Relaxed surfaces of Mn5Ge4O18 (C2/m)

Miller indices refer to the conventional cell with roughly a = 13.8 Å, b = 2.9 Å, c = 17.6 Å, beta = 112.1°. A slab's termination, or an adsorbate's site, needn't be the most stable one. Unless it was free, the lattice is the bulk crystal's, which may come from another functional.

A (201) slab (12 Ge, 15 Mn and 54 O atoms, net moment 9.6 μB), relaxed in r2SCAN:
81
Lattice="2.856 0 0 1.428 21.0241 0 0 0 30.0093" pbc="T T F"
O 1.428 13.948 7.111
O 2.856 2.565 7.851
O 2.856 9.382 7.903
O 2.856 11.799 7.898
Mn 1.428 10.636 8.084
Mn 2.856 13.727 8.201
O 1.428 0.406 8.833
O 2.856 19.036 8.77
Ge 1.428 2.453 8.927
O 2.856 15.518 8.908
Ge 1.428 20.266 9.045
O 1.428 13.531 9.531
O 1.428 7.583 9.612
Mn 2.856 8.801 9.734
O 1.428 4.195 9.76
O 1.428 10.092 9.847
Ge 1.428 15.292 10.126
O 2.856 2.224 10.314
O 1.428 17.234 10.394
Ge 2.856 18.376 10.688
O 1.428 19.69 10.779
Mn 2.856 3.951 10.967
O 2.856 5.869 11.292
O 2.856 15.135 11.358
Mn 1.428 7.04 11.467
O 2.856 8.322 11.534
O 1.428 3.701 12.201
O 2.856 18.2 12.504
O 1.428 13.658 13.166
Mn 2.856 14.906 13.235
O 1.428 6.851 13.335
O 1.428 16.111 13.444
Mn 1.428 17.956 13.73
O 2.856 2.267 14.047
Ge 1.428 3.484 14.037
O 1.428 19.806 14.241
O 2.856 4.728 14.283
Ge 2.856 6.561 14.524
O 2.856 11.92 14.93
O 2.856 17.881 14.945
Mn 1.428 13.167 15.005
O 2.856 8.454 15.064
O 2.856 14.415 15.08
Ge 2.856 19.773 15.485
O 1.428 0.583 15.727
O 1.428 6.529 15.768
Ge 2.856 1.826 15.972
O 1.428 3.043 15.962
Mn 1.428 8.379 16.279
O 1.428 10.224 16.565
O 1.428 19.484 16.674
Mn 2.856 11.429 16.774
O 1.428 12.677 16.843
O 2.856 8.135 17.505
O 2.856 1.61 17.808
O 2.856 18.013 18.475
Mn 1.428 19.295 18.542
O 2.856 11.2 18.651
O 2.856 20.465 18.717
Mn 1.428 1.36 19.043
O 1.428 6.645 19.23
Ge 2.856 7.959 19.321
O 1.428 9.101 19.615
O 1.428 3.086 19.695
Ge 1.428 11.043 19.884
O 2.856 1.116 20.25
O 1.428 16.243 20.162
Mn 2.856 17.534 20.275
O 1.428 18.752 20.397
O 1.428 12.804 20.479
Ge 1.428 6.069 20.964
Ge 2.856 2.858 21.082
O 2.856 10.816 21.101
O 2.856 4.905 21.177
O 2.856 7.298 21.239
Mn 2.856 12.608 21.808
Mn 1.428 15.698 21.925
O 2.856 14.536 22.111
O 2.856 16.952 22.107
O 1.428 2.746 22.159
O 1.428 12.387 22.898
